Relaxed surfaces of Na3CdO4 (R3m)

Miller indices refer to the conventional cell with roughly a = 3.6 Å, c = 53.2 Å. A slab's termination, or an adsorbate's site, needn't be the most stable one. Unless it was free, the lattice is the bulk crystal's, which may come from another functional.

A (0001) slab (4 Cd, 12 Na and 16 O atoms), relaxed in r2SCAN+rVV10 with the first 16 atoms held:
32
Lattice="3.5827 0 0 0 6.2054 0 0 0 30.9902" pbc="T T F"
Na 1.791 1.034 12.197
Na 0 4.137 12.197
O 0 2.068 13.557
O 1.791 5.171 13.557
Na 0 0 14.278
Na 1.791 3.103 14.278
O 0 2.068 15.107
O 1.791 5.171 15.107
Na 1.791 1.034 16.359
Na 0 4.137 16.359
O 0 0 17.732
O 1.791 3.103 17.732
Na 0 2.068 18.451
Na 1.791 5.171 18.451
O 0 0 19.283
O 1.791 3.103 19.283
Cd 0 0.134 7.217
Cd 1.793 3.09 7.628
O 0.002 4.273 7.936
O 1.792 0.972 8.291
Cd 1.792 5.262 9.841
Cd 0.001 1.989 9.915
O 1.793 3.142 10.598
O 0.001 6.19 10.838
Na 1.829 1.016 20.608
Na 3.546 4.12 20.606
O 2.313 2.825 22.09
O 3.069 5.929 22.089
Na 0.868 1.326 23.383
Na 0.932 4.428 23.381
O 2.645 2.853 23.472
O 2.737 5.956 23.471

A (11-20) slab (12 Cd, 36 Na and 48 O atoms), relaxed in r2SCAN+rVV10 with the first 32 atoms held:
96
Lattice="6.2054 0 0 2.0685 17.7101 0 0 0 23.7767" pbc="T T F"
O 6.205 0.021 10.993
Na 2.068 0.742 10.993
O 6.205 1.571 10.993
Na 4.137 2.822 10.993
O 2.068 4.195 10.993
Na 6.205 4.914 10.993
O 2.068 5.746 10.993
Na 4.137 7.06 10.993
O 2.068 8.495 10.993
Na 6.205 9.288 10.993
O 2.068 10.043 10.993
Cd 4.137 11.583 10.993
O 6.205 12.435 10.993
Cd 2.068 14.073 10.993
O 4.137 14.959 10.993
Na 6.205 16.37 10.993
O 3.103 0.021 12.784
Na 5.171 0.742 12.784
O 3.103 1.571 12.784
Na 1.034 2.822 12.784
O 5.171 4.195 12.784
Na 3.103 4.914 12.784
O 5.171 5.746 12.784
Na 1.034 7.06 12.784
O 5.171 8.495 12.784
Na 3.103 9.288 12.784
O 5.171 10.043 12.784
Cd 7.24 11.583 12.784
O 3.103 12.435 12.784
Cd 5.171 14.073 12.784
O 7.24 14.959 12.784
Na 3.103 16.37 12.784
O 5.227 0.548 6.918
Na 3.232 17.614 7.003
Na 6.347 4.306 7.084
Na 6.641 9.444 7.113
O 2.544 8.844 7.211
O 6.044 1.749 7.334
Na 3.836 2.434 7.27
O 2.314 4.156 7.257
O 2.023 5.617 7.394
Na 3.874 6.986 7.43
O 2.489 10.336 7.48
Na 5.957 16.45 7.53
Cd 4.283 11.629 7.636
O 3.841 15.285 7.615
O 6.172 12.665 7.725
Cd 2.073 14.087 7.795
O 2.744 0.196 8.914
Na 0.969 6.871 9.045
O 5.394 8.474 8.957
O 5.401 10.005 9.017
Na 1.034 2.731 9.128
O 5.284 4.205 9.088
O 5.164 5.741 9.08
Na 5.071 0.732 9.16
O 3.048 1.655 9.243
Na 3.149 4.774 9.169
Na 3.267 9.227 9.238
Cd 7.281 11.494 9.242
Cd 5.152 14.141 9.177
O 3.055 12.563 9.306
O 7.157 15.236 9.272
Na 3.115 16.369 9.494
Na 6.218 16.369 14.282
O 6.15 1.655 14.534
Na 6.37 9.227 14.539
Cd 4.179 11.494 14.534
O 6.158 12.563 14.47
O 4.054 15.236 14.505
Na 1.968 0.732 14.617
Na 4.136 2.731 14.649
Na 6.252 4.774 14.608
Cd 2.049 14.141 14.599
O 2.181 4.205 14.689
O 2.062 5.741 14.696
Na 4.072 6.871 14.732
O 2.292 8.474 14.82
O 2.298 10.005 14.76
O 5.847 0.196 14.862
Cd 5.176 14.087 15.982
Cd 7.385 11.629 16.14
O 3.069 12.665 16.051
O 6.944 15.285 16.162
Na 2.855 16.45 16.247
Na 6.976 6.986 16.346
O 5.591 10.336 16.296
O 2.941 1.749 16.443
O 5.126 5.617 16.383
Na 0.733 2.434 16.507
O 5.416 4.156 16.519
O 5.647 8.844 16.566
Na 3.245 4.306 16.692
Na 3.539 9.444 16.664
Na 6.335 17.614 16.774
O 2.125 0.548 16.859

A (0001) slab (4 Cd, 12 Na and 16 O atoms), relaxed in r2SCAN+rVV10 with the first 18 atoms held:
32
Lattice="3.5827 0 0 0 6.2054 0 0 0 32.5301" pbc="T T F"
Cd 0 0 11.933
Cd 1.791 3.103 11.933
O 0 2.068 12.785
O 1.791 5.171 12.785
Cd 1.791 1.034 14.424
Cd 0 4.137 14.424
O 0 0 15.309
O 1.791 3.103 15.309
Na 0 2.068 16.721
Na 1.791 5.171 16.721
O 1.791 1.034 18.081
O 0 4.137 18.081
Na 0 0 18.802
Na 1.791 3.103 18.802
O 1.791 1.034 19.631
O 0 4.137 19.631
Na 0 2.068 20.883
Na 1.791 5.171 20.883
Na 0 6.144 7.834
O 1.791 0.95 8.722
O 0 4.242 8.924
Na 0 2.161 9.449
Na 1.791 5.117 9.754
O 1.791 1.041 10.266
O 0 4.141 10.465
O 0 6.203 22.129
O 1.791 3.109 22.347
Na 1.791 0.976 22.854
Na 0 4.235 23.176
O 0 0.108 23.662
O 1.791 3.019 23.885
Na 0 2.006 24.734

A (10-14) slab (8 Cd, 24 Na and 32 O atoms), relaxed in r2SCAN+rVV10 with the first 34 atoms held:
64
Lattice="3.5827 0 0 0 18.1869 0 0 0 29.8565" pbc="T T F"
Na 0 17.353 11.842
Cd 1.791 12.456 11.923
O 1.791 2.235 12.187
O 0 6.537 12.244
O 1.791 0.726 12.539
O 0 5.026 12.597
O 0 13.521 12.737
Na 1.791 8.051 12.952
Na 0 1.663 13.382
Cd 1.791 15.351 13.371
Na 0 10.456 13.453
Na 1.791 3.925 13.916
O 0 16.449 14.177
O 1.791 11.427 14.288
Na 0 6.197 14.448
O 1.791 9.919 14.64
Cd 0 13.162 14.945
Na 1.791 18.059 14.863
O 0 2.941 15.208
O 1.791 7.243 15.265
O 0 1.432 15.561
O 1.791 5.732 15.618
O 1.791 14.226 15.758
Na 0 8.757 15.974
Na 1.791 2.369 16.404
Cd 0 16.057 16.393
Na 1.791 11.162 16.474
Na 0 4.63 16.938
O 1.791 17.155 17.198
O 0 12.133 17.309
Na 1.791 6.902 17.469
O 0 10.624 17.662
Na 0 0.577 17.884
Cd 1.791 13.867 17.966
Na 0 9.323 7.279
O 1.791 10.289 8.226
Na 0 4.723 8.337
O 1.791 8.721 8.397
O 1.791 5.77 9.13
Cd 0 11.861 9.084
O 1.791 4.26 9.509
O 1.791 13.001 9.743
Na 0 7.326 9.788
Na 1.791 9.712 10.387
Cd 0 14.649 10.594
Na 0 3.123 10.973
O 0 10.715 11.247
O 1.791 15.778 11.154
Na 1.791 5.467 11.385
O 0 9.194 11.568
O 1.791 3.699 18.257
O 0 7.965 18.345
O 1.791 2.205 18.591
O 0 14.973 18.559
O 0 6.497 18.744
Na 1.791 9.494 18.795
Cd 1.791 16.631 19.333
Na 0 3.092 19.521
Na 1.791 5.439 19.98
O 0 17.797 20.031
Na 1.791 1.009 20.769
O 0 4.343 21.383
O 0 2.828 21.716
Na 1.791 3.746 22.556

A (1 0 -1 10) slab (16 Cd, 48 Na and 64 O atoms), relaxed in r2SCAN+rVV10 with the first 48 atoms held:
128
Lattice="7.1653 0 0 0 20.5088 0 0 0 25.855" pbc="T T F"
O 1.791 12.324 11.075
O 5.374 12.324 11.075
Cd 0 14.175 11.192
Cd 3.583 14.175 11.192
O 0 5.709 11.345
O 3.583 5.709 11.345
O 1.791 15.432 11.655
O 5.374 15.432 11.655
Cd 0 17.368 11.722
Cd 3.583 17.368 11.722
O 1.791 2.921 11.775
O 5.374 2.921 11.775
O 1.791 10.986 11.856
O 5.374 10.986 11.856
O 1.791 18.655 12.168
O 5.374 18.655 12.168
Na 0 20.395 12.35
Na 3.583 20.395 12.35
O 1.791 1.582 12.557
O 5.374 1.582 12.557
Na 0 7.373 12.769
Na 3.583 7.373 12.769
Na 1.791 5.045 12.93
Na 5.374 5.045 12.93
Na 0 2.727 13.086
Na 3.583 2.727 13.086
O 1.791 8.613 13.242
O 5.374 8.613 13.242
Na 1.791 12.714 13.242
Na 5.374 12.714 13.242
Na 0 10.269 13.473
Na 3.583 10.269 13.473
O 0 13.888 13.754
O 3.583 13.888 13.754
Cd 1.791 15.74 13.871
Cd 5.374 15.74 13.871
O 1.791 7.273 14.024
O 5.374 7.273 14.024
O 0 16.997 14.334
O 3.583 16.997 14.334
Cd 1.791 18.933 14.401
Cd 5.374 18.933 14.401
O 0 4.486 14.455
O 3.583 4.486 14.455
O 0 12.551 14.535
O 3.583 12.551 14.535
O 0 20.219 14.848
O 3.583 20.219 14.848
Na 0 4.609 7.073
Na 3.586 4.554 7.128
Na 1.792 1.812 7.812
Na 5.372 1.783 7.81
O 1.784 5.697 7.759
O 5.385 5.696 7.761
Na 2.088 10.177 7.847
Na 5.117 10.187 7.861
O 3.59 11.929 7.997
O 0.023 11.023 8.178
Na 3.586 7.172 8.317
Na 7.164 7.356 8.305
O 1.771 4.261 8.354
O 5.398 4.26 8.356
Cd 1.87 13.035 8.558
Cd 5.29 13.054 8.554
O 0.025 9.58 8.714
O 0 14.034 8.937
O 0 1.536 9.04
O 3.582 1.683 9.038
O 3.577 14.617 9.023
O 3.601 9.174 9.081
Cd 1.864 16.102 9.331
Cd 5.295 16.104 9.332
O 3.585 0.19 9.367
O 7.163 17.209 9.463
O 3.581 17.505 9.495
O 7.164 0.103 9.564
Na 1.798 19.016 9.624
Na 5.367 19.016 9.628
Na 1.79 5.794 10.053
Na 5.375 5.795 10.053
Na 7.164 3.519 10.268
Na 3.583 3.558 10.321
Na 3.585 11.077 10.32
Na 1.81 1.146 10.419
Na 5.356 1.148 10.419
Na 0 11.11 10.425
O 0 7.044 10.555
O 3.583 7.02 10.564
Na 1.929 8.719 10.717
Na 5.24 8.714 10.729
Na 1.851 1.359 15.068
Na 5.434 1.358 15.068
O 0.019 3.151 15.225
O 3.602 3.151 15.227
Na 3.575 6.569 15.636
Na 7.158 6.573 15.638
Na 1.791 8.894 15.558
Na 5.371 8.894 15.558
Na 1.809 4.236 15.856
Na 5.392 4.236 15.856
O 0 10.286 15.903
O 3.582 10.29 15.903
Na 0.014 14.257 15.968
Na 3.596 14.255 15.969
Na 1.795 11.842 16.279
Na 5.379 11.841 16.279
O 1.791 15.487 16.463
O 5.374 15.486 16.463
Cd 3.469 17.202 16.602
Cd 7.052 17.205 16.6
O 3.581 9.128 16.756
O 7.164 9.122 16.753
O 1.656 18.461 16.762
O 5.237 18.459 16.761
Cd 0.15 20.295 17.061
Cd 3.731 20.293 17.062
O 1.763 6.045 17.166
O 5.346 6.044 17.166
O 1.811 14.211 17.158
O 5.394 14.21 17.158
O 1.954 1.097 17.386
O 5.536 1.095 17.386
Na 0.119 2.664 17.708
Na 3.703 2.662 17.707
O 1.758 4.78 18.017
O 5.342 4.779 18.017
Na 3.551 6.031 18.522
Na 7.134 6.033 18.522

A (1 0 -1 10) slab (16 Cd, 48 Na and 64 O atoms), relaxed in r2SCAN+rVV10 with the first 48 atoms held:
128
Lattice="7.1653 0 0 0 20.5088 0 0 0 25.855" pbc="T T F"
O 1.791 12.324 11.075
O 5.374 12.324 11.075
Cd 0 14.175 11.192
Cd 3.583 14.175 11.192
O 0 5.709 11.345
O 3.583 5.709 11.345
O 1.791 15.432 11.655
O 5.374 15.432 11.655
Cd 0 17.368 11.722
Cd 3.583 17.368 11.722
O 1.791 2.921 11.775
O 5.374 2.921 11.775
O 1.791 10.986 11.856
O 5.374 10.986 11.856
O 1.791 18.655 12.168
O 5.374 18.655 12.168
Na 0 20.395 12.35
Na 3.583 20.395 12.35
O 1.791 1.582 12.557
O 5.374 1.582 12.557
Na 0 7.373 12.769
Na 3.583 7.373 12.769
Na 1.791 5.045 12.93
Na 5.374 5.045 12.93
Na 0 2.727 13.086
Na 3.583 2.727 13.086
O 1.791 8.613 13.242
O 5.374 8.613 13.242
Na 1.791 12.714 13.242
Na 5.374 12.714 13.242
Na 0 10.269 13.473
Na 3.583 10.269 13.473
O 0 13.888 13.754
O 3.583 13.888 13.754
Cd 1.791 15.74 13.871
Cd 5.374 15.74 13.871
O 1.791 7.273 14.024
O 5.374 7.273 14.024
O 0 16.997 14.334
O 3.583 16.997 14.334
Cd 1.791 18.933 14.401
Cd 5.374 18.933 14.401
O 0 4.486 14.455
O 3.583 4.486 14.455
O 0 12.551 14.535
O 3.583 12.551 14.535
O 0 20.219 14.848
O 3.583 20.219 14.848
Na 3.672 4.525 7.191
Na 7.126 4.578 7.152
O 1.808 5.65 7.742
Na 1.795 1.955 7.796
O 5.406 5.805 7.798
Na 5.036 10.165 7.832
Na 5.368 0.676 7.898
Na 2.007 10.201 7.875
O 3.557 11.931 7.989
O 7.094 11.044 8.179
O 1.799 4.225 8.346
Na 3.567 7.18 8.322
Na 0.006 7.368 8.309
O 5.415 4.406 8.479
Cd 1.868 13.07 8.546
Cd 5.297 13.012 8.555
O 7.092 9.598 8.709
O 3.629 1.617 8.947
O 7.157 14.055 8.934
O 7.14 1.542 8.953
O 3.588 14.615 9.021
O 3.524 9.183 9.088
Cd 1.869 16.098 9.338
Cd 5.313 16.074 9.315
O 3.631 0.143 9.379
O 7.107 0.086 9.431
O 0.001 17.225 9.463
O 3.595 17.498 9.494
Na 1.8 18.999 9.612
Na 5.38 18.94 9.815
Na 1.793 5.773 10.047
Na 5.374 5.901 10.096
Na 7.111 3.558 10.22
Na 3.632 3.571 10.263
Na 3.57 11.084 10.317
Na 1.797 1.151 10.379
Na 5.371 1.23 10.399
Na 0 11.109 10.428
O 3.555 7.031 10.577
O 0.033 7.054 10.567
Na 1.916 8.708 10.748
Na 5.218 8.751 10.71
Na 1.86 1.36 15.071
Na 5.443 1.36 15.073
O 0.022 3.151 15.224
O 3.605 3.152 15.225
Na 3.575 6.572 15.638
Na 7.158 6.575 15.64
Na 1.791 8.9 15.558
Na 5.372 8.899 15.559
Na 1.812 4.234 15.856
Na 5.395 4.235 15.857
O 0 10.285 15.897
O 3.583 10.288 15.896
Na 0.02 14.255 15.969
Na 3.603 14.254 15.97
Na 1.797 11.838 16.273
Na 5.381 11.838 16.272
O 1.796 15.479 16.455
O 5.378 15.479 16.456
Cd 3.453 17.203 16.604
Cd 7.036 17.204 16.602
O 7.164 9.122 16.748
O 3.581 9.126 16.751
O 1.637 18.456 16.757
O 5.219 18.455 16.757
Cd 0.171 20.299 17.063
Cd 3.753 20.299 17.064
O 1.761 6.039 17.168
O 5.344 6.04 17.168
O 1.818 14.204 17.154
O 5.4 14.204 17.154
O 1.976 1.102 17.386
O 5.559 1.101 17.387
Na 0.139 2.663 17.714
Na 3.721 2.664 17.713
O 1.756 4.773 18.019
O 5.339 4.774 18.019
Na 3.549 6.024 18.521
Na 7.132 6.024 18.522

A (0001) slab (6 Cd, 18 Na and 24 O atoms), relaxed in r2SCAN+rVV10 with the first 27 atoms held:
48
Lattice="6.2054 0 0 3.1027 5.374 0 0 0 32.5301" pbc="T T F"
O 2.068 0 12.326
O 5.171 1.791 12.326
O 2.068 3.583 12.326
Na 4.137 0 13.737
Na 1.034 1.791 13.737
Na 4.137 3.583 13.737
O 0 0 15.097
O 3.103 1.791 15.097
O 6.205 3.583 15.097
Na 2.068 0 15.818
Na 5.171 1.791 15.818
Na 2.068 3.583 15.818
O 0 0 16.647
O 3.103 1.791 16.647
O 6.205 3.583 16.647
Na 4.137 0 17.899
Na 1.034 1.791 17.899
Na 4.137 3.583 17.899
O 2.068 0 19.272
O 5.171 1.791 19.272
O 2.068 3.583 19.272
Na 0 0 19.991
Na 3.103 1.791 19.991
Na 6.205 3.583 19.991
O 2.068 0 20.823
O 5.171 1.791 20.823
O 2.068 3.583 20.823
O 0 0 7.899
Cd 1.867 0 8.921
Cd 5.272 1.616 8.921
Cd 2.169 3.758 8.921
O 3.825 0 9.766
O 1.19 2.061 9.766
O 4.293 3.313 9.766
Cd 3.103 1.791 11.306
Cd 6.205 3.583 11.306
Cd 0 0 11.583
Na 1.091 1.889 22.282
Na 4.023 3.582 22.283
Na 7.296 5.276 22.283
O 2.068 0 23.611
O 5.171 1.791 23.611
O 2.068 3.583 23.589
Na 3.014 1.944 24.687
Na 6.382 3.582 24.687
Na 3.014 5.221 24.687
O 2.068 0 25.033
O 5.171 1.791 25.033
